Relaxed structures: amorphous C95H5 at 2.949 g/cm³

A learned potential made each cell by melting and quenching, and DFT then relaxed it at 0 K.

A cell of the glass, at a fixed density (C100H6), relaxed in r2SCAN+rVV10:
106
Lattice="8.7925 0 0 0 8.7925 0 0 0 8.7925" pbc="T T T"
C 4.002 4.982 0.015
C 0.861 2.885 0.341
C 2.398 3.11 0.368
C 6.375 6.07 0.442
C 7.331 7.305 0.431
C 1.43 0.558 0.631
H 2.026 5.212 0.563
H 6.934 2.717 0.845
C 4.629 1.323 0.941
C 0.517 1.532 0.925
C 0.063 5.207 1.037
C 5.528 0.197 1.146
C 2.702 7.313 1.066
C 1.557 8.103 1.217
C 0.426 3.951 1.331
C 4.162 5.281 1.538
C 5.578 5.849 1.677
C 7.197 2.381 1.819
C 7.874 7.458 1.754
C 2.966 2.875 1.879
C 3.812 1.644 2.003
C 8.32 1.558 1.96
C 3.084 6.327 2.011
C 8.687 6.238 2.097
C 0.472 7.721 2.064
C 3.9 4.058 2.474
C 5.847 8.699 2.457
C 0.84 3.751 2.647
C 5.893 6.531 2.79
C 6.858 7.698 2.812
C 6.42 2.736 2.869
C 1.855 2.827 2.894
C 5.232 3.474 3.016
C 8.695 1.026 3.18
C 0.685 8.658 3.158
C 2.652 6.172 3.343
C 3.941 1.111 3.35
C 8.552 5.758 3.454
C 5.131 0.292 3.737
C 0.363 4.535 3.676
C 3.232 4.908 3.918
C 5.102 6.525 3.954
C 1.958 2.243 4.125
C 1.536 8.327 4.144
C 7.466 7.824 4.214
C 6.903 2.322 4.27
C 5.262 3.93 4.346
C 2.009 7.046 4.306
C 3.115 1.486 4.395
C 8.249 1.603 4.484
C 4.601 5.232 4.531
C 8.176 6.693 4.475
C 4.763 7.724 4.526
C 6.036 1.094 4.783
C 0.786 4.119 5.006
H 1.426 0.113 5.064
C 7.331 0.258 5.133
C 0.815 2.522 5.103
C 6.52 3.528 5.107
C 2.38 4.539 5.189
C 5.149 3.154 5.632
C 7.177 4.649 5.704
C 1.502 6.771 5.742
C 3.562 1.314 5.835
C 8.768 6.432 5.789
C 4.045 7.662 5.766
C 5.086 1.718 5.88
C 8.657 4.875 5.988
C 4.772 5.326 6.016
C 6.228 5.562 6.167
C 2.415 5.75 6.252
H 1.584 7.704 6.296
C 2.946 3.775 6.383
C 3.504 8.72 6.432
C 1.277 2.218 6.549
C 3.846 6.335 6.513
C 4.436 4.007 6.615
C 2.74 2.375 6.665
C 7.505 8.722 6.669
H 5.468 8.466 6.835
C 6.506 6.623 6.931
C 7.87 7.198 6.854
C 1.071 0.873 7.072
C 8.457 0.887 7.189
C 2.043 4.715 7.301
C 6.174 0.209 7.433
C 5.617 1.62 7.367
C 8.004 2.197 7.435
C 0.458 4.52 7.352
C 6.724 2.599 7.624
C 0.409 3.046 7.638
C 3.063 8.503 7.77
C 4.184 6.391 8.024
C 2.993 2.102 8.134
C 2.176 0.77 8.19
C 4.833 3.82 8.155
C 6.325 3.824 8.206
C 5.625 6.852 8.162
C 8.397 6.903 8.206
C 4.501 2.098 8.416
C 8.478 5.376 8.403
H 0.581 7.357 8.384
C 7.05 4.915 8.606
C 3.312 7.436 8.585
C 2.578 4.573 8.685
C 6.141 8.24 8.751

A cell of the glass, at a fixed density (C98H4), relaxed in r2SCAN+rVV10:
102
Lattice="8.7288 0 0 0 8.7288 0 0 0 8.7288" pbc="T T T"
C 0.327 0.114 0.138
C 5.515 0.074 0.064
C 3.944 5.916 0.167
C 3.416 2.674 0.293
C 6.158 4.532 0.431
C 7.231 6.741 0.43
C 2.482 3.51 0.743
C 2.765 6.25 0.713
C 8.372 2.262 0.837
C 0.806 7.633 0.807
C 6.469 7.848 0.799
C 4.936 5.234 0.917
C 4.722 2.402 0.96
C 4.822 0.855 1.182
C 0.367 1.164 1.178
C 0.251 5.147 1.17
C 8.475 6.555 1.192
C 3.482 0.165 1.323
C 6.787 4.171 1.78
C 7.81 3.058 1.95
C 2.448 3.97 2.122
C 6.507 8.262 2.123
C 8.142 4.481 2.187
C 1.363 5.02 2.205
C 4.723 5.093 2.223
C 2.424 6.094 2.157
C 0.908 7.995 2.295
C 5.505 0.502 2.547
C 0.537 0.665 2.455
C 5.011 2.762 2.476
C 3.308 8.338 2.544
C 3.394 5.125 2.71
C 5.651 4.153 2.784
C 8.481 7.068 2.786
C 2.173 7.435 2.875
C 6.057 1.824 3.008
C 7.496 2.17 3.119
C 7.16 7.585 3.112
C 2.627 2.94 3.163
C 3.837 2.353 3.365
C 0.349 4.87 3.36
C 8.467 1.104 3.537
C 4.421 8.658 3.514
H 3.309 4.994 3.775
C 0.36 6.234 3.933
C 6.574 2.664 4.223
C 1.677 2.97 4.193
C 6.173 4.086 4.171
C 6.367 7.253 4.211
H 2.13 0.416 4.278
C 1.717 7.05 4.263
C 4.957 7.451 4.309
C 4.011 1.22 4.421
C 0.587 3.864 4.372
C 8.457 0.456 4.762
C 2.641 0.966 5.066
C 4.179 6.542 5.149
C 1.75 2.112 5.209
C 2.754 6.423 5.174
C 0.596 7.967 5.201
C 6.479 5.045 5.339
C 7.057 6.579 5.313
C 8.545 6.618 5.289
C 6.432 2.021 5.524
C 4.901 1.621 5.589
C 8.718 3.635 5.566
C 7.622 0.956 5.909
C 5.063 5.563 6.063
C 2.669 0.122 6.293
C 0.87 2.642 6.284
C 7.482 4.175 6.276
C 2.063 5.742 6.341
H 3.536 8.22 6.285
C 6.582 7.373 6.53
C 1.331 8.174 6.5
C 6.48 3.051 6.616
C 4.207 4.476 6.616
C 0.456 5.96 6.573
C 4.316 2.189 6.703
C 2.833 4.488 6.663
C 6.842 8.727 6.762
C 0.034 1.622 7.04
C 5.07 3.359 7.146
C 2.047 3.284 7.183
C 1.499 6.878 7.248
C 5.783 6.364 7.264
C 8.169 5.061 7.417
C 0.933 0.526 7.556
C 2.462 0.803 7.636
C 3.08 2.181 7.61
C 6.302 0.802 7.797
C 6.648 2.305 7.902
C 4.582 6.788 7.966
C 8.004 2.193 8.241
C 6.883 5.661 8.188
C 4.333 8.076 8.192
C 1.523 3.847 8.437
C 0.402 4.575 8.539
C 5.637 3.16 8.62
C 1.987 7.222 8.715
C 2.998 8.502 8.673
H 8.002 8.719 8.656

A cell of the glass, at a fixed density (C99H6), relaxed in r2SCAN+rVV10:
105
Lattice="8.7632 0 0 0 8.7632 0 0 0 8.7632" pbc="T T T"
C 5.121 7.567 0.016
C 2.671 0.737 0.148
H 4.72 5.371 0.243
C 0.283 0.651 0.319
C 1.406 5.882 0.421
C 1.291 2.951 0.544
C 5.845 3.053 0.485
C 7.837 4.468 0.542
C 2.685 4.963 0.502
C 6.261 8.353 0.463
C 3.992 1.415 0.641
C 2.583 7.953 0.578
C 1.464 1.466 0.802
C 3.968 5.704 0.947
C 8.577 3.241 1.006
C 3.993 7.313 0.959
C 0.152 8.303 1.25
C 2.289 3.778 1.299
C 1.51 7.835 1.701
C 7.863 2.451 1.824
C 6.318 2.874 1.931
C 7.404 5.181 1.854
C 1.073 6.334 1.868
C 6.616 8.511 1.876
C 4.199 1.377 2.037
C 8.31 6.239 2.2
C 1.301 1.405 2.338
C 4.419 5.374 2.343
C 8.052 8.76 2.335
C 2.781 3.445 2.515
C 4.314 7.803 2.456
C 8.54 1.403 2.623
C 5.278 2.079 2.717
C 5.964 5.399 2.739
C 1.883 0.064 2.76
C 6.701 4.13 2.783
C 5.708 8.256 2.831
C 3.447 0.258 2.855
C 1.68 5.585 2.991
C 3.84 4.182 3.075
C 3.893 6.549 3.104
C 1.909 2.522 3.268
C 8.002 6.696 3.587
C 2.57 6.409 3.743
C 8.381 8.121 3.702
C 0.832 4.758 3.785
C 0.793 3.448 3.891
C 8.399 1.49 4.12
C 5.392 2.062 4.146
C 6.564 6.166 4.082
C 1.144 8.455 4.061
C 7.094 3.764 4.231
C 3.542 0.518 4.317
C 5.966 8.547 4.307
C 3.892 4.514 4.429
C 3.817 5.954 4.426
C 2.438 1.765 4.522
C 8.737 5.731 4.541
C 7.512 0.289 4.58
C 8.311 2.86 4.562
C 1.926 7.377 4.731
C 4.908 0.866 4.821
C 1.127 0.986 4.879
C 5.974 3.008 4.934
C 7.328 5.089 4.892
C 5.785 7.188 5.059
C 3.205 8.091 5.332
C 4.281 6.838 5.421
C 0.923 6.517 5.512
C 3.331 3.974 5.603
C 2.734 2.741 5.661
C 7.604 0.423 6.019
C 8.286 2.767 6.037
H 0.339 7.206 6.109
H 1.426 5.813 6.16
C 4.551 0.982 6.31
C 1.111 1.154 6.447
C 5.796 3.009 6.4
C 7.264 4.942 6.37
C 3.425 0.235 6.531
C 8.432 4.016 6.617
C 6.259 7.255 6.557
C 8.436 1.435 6.749
C 4.238 6.118 6.748
C 3.481 4.841 6.83
C 2.047 2.278 6.857
C 6.807 8.539 6.862
C 7.279 6.25 6.999
C 5.039 2.056 7.129
C 6.358 4.05 7.127
C 2.402 0.863 7.363
C 0.57 4.292 7.512
H 2.56 6.765 7.54
C 5.103 6.943 7.527
C 1.677 3.369 7.847
C 2.817 4.368 7.926
H 1.092 7.628 7.874
C 8.117 6.422 7.992
C 6.964 0.176 8.193
C 8.115 1.005 8.184
C 1.899 7.077 8.344
C 6.602 3.947 8.512
C 0.157 5.3 8.508
C 4.893 2.198 8.575
H 8.177 7.31 8.581

A cell of the glass, at a fixed density (C97H4), relaxed in r2SCAN+rVV10:
101
Lattice="8.6991 0 0 0 8.6991 0 0 0 8.6991" pbc="T T T"
C 3.025 0.367 0.199
C 2.493 4.318 0.275
C 4.373 0.486 0.422
C 6.439 7.179 0.534
C 0.016 1.717 0.593
C 5.283 4.951 0.583
C 0.444 0.323 0.677
C 6.655 3.179 0.709
H 3.634 2.533 0.751
C 1.362 3.491 0.776
H 0.016 5.275 0.78
C 0.387 6.296 0.833
C 2.932 5.421 1.12
C 6.814 0.648 1.227
C 7.42 2.053 1.171
C 1.924 0.257 1.307
C 6.41 4.347 1.324
C 4.243 5.57 1.447
C 5.422 7.581 1.533
C 1.734 6.213 1.594
C 7.87 7.06 1.551
C 5.265 0.352 1.656
C 8.1 8.574 1.789
C 1.221 2.87 2.119
C 1.955 7.633 2.093
C 8.546 2.169 2.199
C 4.651 6.725 2.186
C 2.068 1.487 2.38
C 7.021 4.954 2.542
C 3.415 1.963 2.646
C 1.644 5.308 2.81
C 7.539 6.274 2.757
C 4.558 1.034 2.889
C 3.381 3.279 3.024
C 8.622 0.958 3.145
C 1.894 3.829 3.1
C 5.723 1.794 3.402
C 5.759 3.168 3.405
C 4.544 3.958 3.436
C 4.207 7.153 3.422
C 1.796 7.53 3.421
C 6.931 4.034 3.579
C 1.363 1.112 3.714
C 1.668 6.177 3.825
C 4.327 8.583 3.914
C 6.465 0.813 4.094
C 7.747 6.711 4.095
C 3.949 6.317 4.449
C 1.873 8.591 4.426
C 7.828 0.797 4.489
C 1.488 3.488 4.506
C 4.351 4.962 4.551
C 5.639 8.555 4.562
C 1.324 2.183 4.806
C 7.467 4.333 4.819
C 7.601 5.694 5.032
C 3.282 8.592 5.015
C 1.614 5.799 5.147
C 8.194 8.045 5.064
H 5.332 2.481 5.227
C 1.445 4.524 5.47
C 3.424 7.163 5.581
C 1.074 8.133 5.641
C 4.534 2.944 5.754
C 4.356 4.355 5.774
C 7.936 1.924 5.879
C 7.425 3.39 5.913
C 5.828 8.003 5.854
C 1.95 6.873 6.074
C 0.739 1.863 6.193
C 3.642 0.685 6.291
C 3.648 2.152 6.3
C 7.271 7.687 6.268
C 7.602 6.193 6.367
C 4.527 7.235 6.581
C 4.84 8.632 6.803
C 1.167 0.423 6.851
C 1.229 4.37 6.881
C 7.221 1.279 6.965
C 6.888 3.907 7.072
C 1.231 2.875 7.221
C 4.084 4.91 7.153
C 8.578 5.669 7.337
C 2.728 2.393 7.431
C 4.81 6.166 7.403
C 2.578 0.772 7.476
C 7.081 5.313 7.473
C 7.576 8.6 7.454
C 6.093 1.735 7.557
C 2.374 5.042 7.616
C 1.995 6.519 7.557
C 5.366 0.504 8.04
C 6.01 3.126 8.003
C 0.291 8.374 7.953
C 0.602 6.758 8.107
H 2.733 7.13 8.07
C 4.693 3.951 8.224
C 5.956 5.993 8.353
C 0.725 2.743 8.589
C 3.454 3.178 8.602
C 6.611 8.511 8.584

A cell of the glass, at a fixed density (C99H6), relaxed in r2SCAN+rVV10:
105
Lattice="8.7632 0 0 0 8.7632 0 0 0 8.7632" pbc="T T T"
C 8.263 7.604 0.067
C 6.81 7.904 0.312
C 3.192 3.958 0.359
C 7.748 4.328 0.415
C 7.844 0.202 0.499
C 0.321 2.311 0.703
C 4.665 3.94 0.684
C 5.117 5.454 0.736
C 0.226 3.651 0.823
C 1.131 5.934 0.899
C 2.457 0.85 0.951
C 3.815 6.104 1.04
C 4 7.613 1.006
C 7.533 5.481 1.141
C 8.61 6.565 1.193
C 6.177 2.247 1.329
C 1.198 1.378 1.368
H 1.852 6.552 1.368
C 2.832 8.402 1.475
C 5.029 2.892 1.626
C 1.151 4.567 1.622
H 5.148 0.425 1.701
C 6.226 5.921 1.669
C 6.34 7.472 1.696
C 2.583 4.12 1.842
C 7.831 0.522 1.965
C 5.051 8.126 1.973
C 0.483 0.634 2.202
C 7.047 1.743 2.357
H 7.782 2.555 2.454
C 3.391 5.47 2.462
C 8.636 7.179 2.654
C 2.289 7.894 2.721
C 7.359 8.054 2.692
C 4.223 2.508 2.774
C 2.815 2.974 2.813
C 0.493 4.66 2.966
C 0.898 8.295 3.009
C 5.895 5.472 3.093
C 2.626 6.532 3.326
C 4.583 5.218 3.443
C 4.704 8.036 3.396
C 1.691 2.581 3.571
C 0.221 6.014 3.614
C 6.435 1.577 3.709
C 4.916 1.802 3.74
C 0.514 3.456 3.67
C 3.359 7.783 3.775
C 6.899 8.69 4.045
C 6.719 5.529 4.327
C 1.572 6.321 4.433
C 5.608 8.15 4.387
C 0.71 8.747 4.489
C 1.639 1.433 4.55
C 7.039 2.528 4.689
C 8.277 3.159 4.732
C 8.031 5.725 4.667
C 4.497 5.27 4.947
C 4.256 1.788 5.02
C 8.008 8.526 5.046
C 2.982 8.256 5.114
C 2.988 1.04 5.16
C 1.559 7.778 5.295
C 1.493 5.159 5.377
C 5.834 5.439 5.413
C 5.25 7.96 5.737
C 6.257 2.954 5.764
C 4.89 2.595 5.942
C 2.393 4.291 5.89
C 0.097 5.212 5.897
C 1.989 1.638 6.034
C 3.638 4.996 5.977
C 8.418 3.777 6.085
C 3.958 7.816 6.079
C 7.661 7.929 6.272
C 2.072 3.022 6.707
C 7.038 3.845 6.722
C 6.319 5.228 6.713
C 6.291 7.811 6.696
C 1.198 8.046 6.824
C 1.118 0.812 6.908
H 5.949 1.111 6.96
C 0.6 3.087 7.046
C 0.257 5.925 7.205
C 3.904 5.661 7.333
C 3.597 7.236 7.347
C 8.656 7.399 7.278
C 0.204 1.673 7.429
C 4.597 2.794 7.38
C 5.444 1.546 7.806
C 5.288 5.287 7.803
C 2.141 7.356 7.76
H 0.529 3.783 7.855
C 3.128 2.784 8.01
C 5.9 7.773 8.005
C 6.788 3.552 8.226
C 5.32 3.853 8.151
C 1.576 5.963 8.199
C 4.339 0.713 8.26
C 4.466 7.974 8.362
C 2.981 5.311 8.487
C 3.217 1.402 8.634
C 8.046 1.509 8.599
H 2.077 7.953 8.648
C 6.667 2.145 8.679

A cell of the glass, at a fixed density (C100H6), relaxed in r2SCAN+rVV10:
106
Lattice="8.7925 0 0 0 8.7925 0 0 0 8.7925" pbc="T T T"
C 0.965 5.156 0.027
C 1.508 6.487 0.118
C 6.415 3.463 0.281
C 5.909 2.074 0.359
C 7.956 3.486 0.38
C 8.444 4.92 0.434
C 1.42 0.058 0.472
C 5.532 6.385 0.485
C 0.725 7.508 0.642
C 3.648 7.769 0.566
C 5.054 7.687 0.801
C 1.044 1.93 0.892
C 7.722 5.933 1.023
C 2.818 8.756 0.981
C 8.18 7.233 1.067
H 3.549 5.486 1.418
C 5.984 8.63 1.393
C 3.211 1.133 1.539
C 6.176 4.219 1.474
C 6.334 5.676 1.482
C 7.338 8.306 1.549
C 5.666 1.39 1.643
C 2.256 2.061 1.592
C 8.726 2.759 1.65
C 8.212 0.388 2.244
C 7.946 1.761 2.325
C 2.659 3.125 2.342
C 4.349 1.491 2.354
C 3.431 5.842 2.42
C 6.455 3.649 2.616
C 0.442 3.931 2.596
C 6.587 2.152 2.662
C 1.802 4.124 2.681
C 3.918 2.855 2.848
C 5.849 5.995 2.922
C 0.495 8.668 2.97
H 2.697 7.973 3.091
C 8.724 5.135 3.236
C 2.213 5.465 3.163
C 0.891 6.121 3.204
C 4.444 6.204 3.206
C 4.445 0.393 3.39
C 6.798 6.821 3.632
C 0.495 7.4 3.603
C 6.386 4.685 3.696
C 5.701 0.267 3.928
C 0.929 0.85 3.927
C 4.252 3.627 3.891
C 3.183 8.578 3.858
C 6.204 1.65 3.97
C 7.586 5.588 4.046
C 6.672 8.089 4.11
C 2.282 0.867 4.322
C 5.503 3.938 4.581
C 2.768 5.458 4.617
C 3.961 6.407 4.654
C 8.627 1.075 4.801
C 5.821 2.539 4.867
C 3.331 4.115 4.937
C 8.675 7.509 5.022
C 7.677 8.647 5.036
C 3.425 7.764 5.069
C 2.926 1.707 5.195
C 2.377 3.034 5.295
C 8.146 6.147 5.43
C 1.055 3.042 5.626
C 0.061 1.97 5.777
C 4.682 4.444 5.75
C 0.582 5.446 5.818
C 1.957 5.905 5.769
C 4.754 5.881 5.776
C 2.227 7.376 5.942
C 0.898 7.897 5.943
C 0.346 4.163 6.036
C 4.027 1.275 6.199
C 5.36 2.16 6.17
C 5.778 6.686 6.287
C 4.158 8.514 6.276
C 6.899 0.065 6.383
C 7.042 5.962 6.421
C 5.598 8.03 6.407
H 2.424 5.405 6.601
C 6.546 1.49 6.816
C 7.825 2.292 6.783
C 8.002 3.792 6.8
C 4.982 3.5 6.9
C 7.018 4.795 7.086
C 0.516 8.478 7.053
C 2.824 7.911 7.231
C 3.296 1.92 7.352
C 7.903 8.466 7.475
C 2.018 1.595 7.615
C 3.753 3.203 7.572
C 1.696 0.161 7.767
H 7.663 7.447 7.778
C 5.865 4.297 7.879
C 8.518 2.864 7.958
C 6.002 1.256 8.136
C 3.028 4.27 8.065
C 3.664 5.561 8.097
H 5.578 0.277 8.233
C 1.171 2.614 8.311
H 7.768 0.293 8.354
C 1.731 4.039 8.426
C 5.002 5.471 8.386
C 2.926 6.832 8.415
